Relaxed surfaces of SiMo4B2 (Cmmm)

Miller indices refer to the conventional cell with roughly a = 3.1 Å, b = 17.3 Å, c = 3.1 Å. A slab's termination, or an adsorbate's site, needn't be the most stable one. Unless it was free, the lattice is the bulk crystal's, which may come from another functional.

A (010) slab (4 B, 8 Mo and 2 Si atoms), relaxed in RPBE:
14
Lattice="4.4062 0 0 0.0727 4.4056 0 0 0 23.4968" pbc="T T F"
Si 0.075 4.403 7.641
Mo 0.042 2.201 8.827
Mo 2.278 4.4 8.827
Mo 4.404 0.002 10.492
Mo 2.239 2.203 10.467
B 2.204 0.001 11.221
B 4.441 2.202 11.221
B 1.118 1.1 12.276
B 3.36 3.305 12.276
Mo 3.325 1.099 13.005
Mo 1.156 3.304 13.029
Mo 1.118 1.107 14.67
Mo 3.354 3.306 14.67
Si 3.32 1.104 15.856

A (010) slab with O added as an adsorbate (8 B, 16 Mo, 1 O and 4 Si atoms), relaxed in RPBE with the first 18 atoms held:
29
Lattice="-4.3335 4.4056 0 -4.4789 -4.4056 0 0 0 23.4968" pbc="T T F"
Si -4.404 -0.003 6.391
Si -4.331 4.403 6.391
Mo -4.437 -2.205 7.577
Mo -6.607 -0.006 7.577
Mo -2.201 -0.006 7.577
Mo -4.364 2.201 7.577
Mo -2.24 -2.202 9.217
Mo -4.409 0.002 9.242
Mo -0.002 0.002 9.242
Mo -2.167 2.203 9.217
B -4.444 -2.204 9.971
B -6.608 0.001 9.971
B -2.202 0.001 9.971
B -4.371 2.202 9.971
B -3.36 -3.306 11.026
B -5.525 -1.1 11.026
B -1.118 -1.1 11.026
B -3.288 1.1 11.026
Mo -5.493 1.093 11.743
Mo -5.541 -3.285 11.764
Mo -3.32 -1.098 11.783
Mo -3.256 3.3 11.768
Mo -3.317 1.092 13.413
Mo -5.464 3.278 13.412
Mo -5.576 -1.046 13.467
Mo -7.642 1.059 13.464
Si -1.101 1.087 14.543
Si -5.336 1.259 14.786
O -6.535 0.08 15.056
